Relaxed structures: R3m InSe(0001) on F-43m InP(111)A

4 cells of InSe(0001) on 4 of InP(111)A, with [11-20] along [10-1]; the film is strained by +3.5% and +3.5% in the plane and −2.5% along its normal. The learned potential PET-MAD placed the film on the substrate, for up to three pairs of terminations. DFT then relaxed up to 6 Å on each side of the interface, with the rest of the substrate held and the rest of the film rigid, and the same atoms of each slab alone.

The interface (52 In, 28 P and 24 Se atoms), relaxed in r2SCAN+rVV10:
104
Lattice="8.3241 0 0 4.162 7.2089 0 0 0 60.48" pbc="T T F"
P 4.209 2.432 7.381
P 8.28 2.431 7.378
P 6.242 5.951 7.378
In 0.385 0.223 8.479
In 3.786 0.215 8.472
In 2.081 3.165 8.478
In 6.245 3.604 8.454
P 6.245 3.603 11.016
P 10.407 3.626 10.989
P 8.344 7.197 10.988
P 12.468 7.197 10.989
In 6.243 1.217 11.839
In 4.178 4.798 11.839
In 8.311 4.798 11.838
In 2.082 1.201 11.854
P 2.081 1.202 14.395
P 6.243 1.202 14.395
P 4.162 4.806 14.395
P 8.324 4.806 14.395
In 4.162 2.403 15.244
In 8.324 2.403 15.244
In 6.243 6.007 15.244
In 10.405 6.007 15.244
P 4.162 2.403 17.793
P 8.324 2.403 17.793
P 6.243 6.007 17.793
P 10.405 6.007 17.793
In 0 0 18.643
In 4.162 0 18.643
In 2.081 3.604 18.643
In 6.243 3.604 18.643
P 0 0 21.191
P 4.162 0 21.191
P 2.081 3.604 21.191
P 6.243 3.604 21.191
In 2.081 1.202 22.041
In 6.243 1.202 22.041
In 4.162 4.806 22.041
In 8.324 4.806 22.041
P 2.081 1.202 24.59
P 6.243 1.202 24.59
P 4.162 4.806 24.59
P 8.324 4.806 24.59
In 8.322 2.41 25.443
In 6.246 6.003 25.433
In 10.398 6.005 25.438
In 4.161 2.401 25.455
P 4.163 2.424 28.025
P 8.322 2.409 28.003
P 6.293 6.026 27.973
P 10.357 6.029 27.977
In 4.172 7.176 28.745
In 6.244 3.634 28.823
In 10.399 3.631 28.817
In 4.159 0.066 29.001
P 8.157 0.236 31.278
Se 2.68 0.281 31.316
Se 5.793 0.271 31.314
Se 6.201 3.885 31.472
Se 10.431 3.896 31.458
In 4.167 2.213 32.461
In 8.364 2.463 32.496
In 8.371 5.757 32.912
In 4.294 5.649 33.116
In 6.308 5.973 35.219
In 10.474 5.956 35.167
In 4.216 2.397 35.305
In 8.383 2.388 35.328
Se 2.139 3.599 36.472
Se 6.301 3.599 36.472
Se 4.22 7.203 36.472
Se 8.382 7.203 36.472
Se 2.138 1.198 39.517
Se 6.3 1.198 39.517
Se 4.219 4.803 39.517
Se 8.381 4.803 39.517
In 2.139 3.601 40.711
In 6.301 3.601 40.711
In 4.22 7.205 40.711
In 8.382 7.205 40.711
In 2.139 3.599 43.506
In 6.301 3.599 43.506
In 4.22 7.204 43.506
In 8.382 7.204 43.506
Se 2.139 1.196 44.698
Se 6.301 1.196 44.698
Se 4.22 4.8 44.698
Se 8.382 4.8 44.698
Se 4.219 2.4 47.743
Se 8.382 2.4 47.743
Se 6.3 6.004 47.743
Se 10.463 6.004 47.743
In 2.138 1.198 48.937
In 6.301 1.198 48.937
In 4.22 4.803 48.937
In 8.382 4.803 48.937
In 2.144 1.206 51.739
In 6.306 1.206 51.739
In 4.225 4.811 51.739
In 8.387 4.811 51.739
Se 4.225 2.407 52.934
Se 8.387 2.407 52.934
Se 6.306 6.012 52.934
Se 10.468 6.012 52.934

The strained slab of R3m InSe(0001) alone (24 In and 24 Se atoms), relaxed in r2SCAN+rVV10:
48
Lattice="8.3241 0 0 4.162 7.2089 0 0 0 35.84" pbc="T T F"
Se 3.79 0.021 7.097
Se 7.951 0.021 7.098
Se 5.869 3.625 7.097
Se 10.031 3.626 7.097
In 3.788 2.425 8.292
In 7.951 2.424 8.292
In 5.871 6.028 8.293
In 10.032 6.029 8.291
In 3.783 2.414 11.091
In 7.944 2.414 11.092
In 5.865 6.019 11.093
In 10.026 6.019 11.092
Se 3.782 0.012 12.282
Se 7.944 0.012 12.282
Se 5.863 3.617 12.282
Se 10.025 3.617 12.282
Se 1.7 1.216 15.327
Se 5.862 1.216 15.327
Se 3.781 4.821 15.327
Se 7.944 4.821 15.327
In 3.782 0.015 16.521
In 7.944 0.015 16.521
In 5.863 3.619 16.521
In 10.025 3.619 16.521
In 3.782 0.013 19.315
In 7.944 0.013 19.315
In 5.863 3.617 19.315
In 10.025 3.617 19.315
Se 1.701 1.214 20.508
Se 5.863 1.214 20.508
Se 3.782 4.818 20.508
Se 7.944 4.818 20.508
Se 3.781 2.418 23.553
Se 7.944 2.418 23.553
Se 5.862 6.022 23.553
Se 10.025 6.022 23.553
In 1.701 1.216 24.747
In 5.863 1.216 24.747
In 3.782 4.82 24.747
In 7.944 4.82 24.747
In 1.706 1.224 27.549
In 5.868 1.224 27.549
In 3.787 4.829 27.549
In 7.949 4.829 27.549
Se 3.787 2.425 28.743
Se 7.949 2.425 28.743
Se 5.868 6.029 28.743
Se 10.03 6.029 28.743
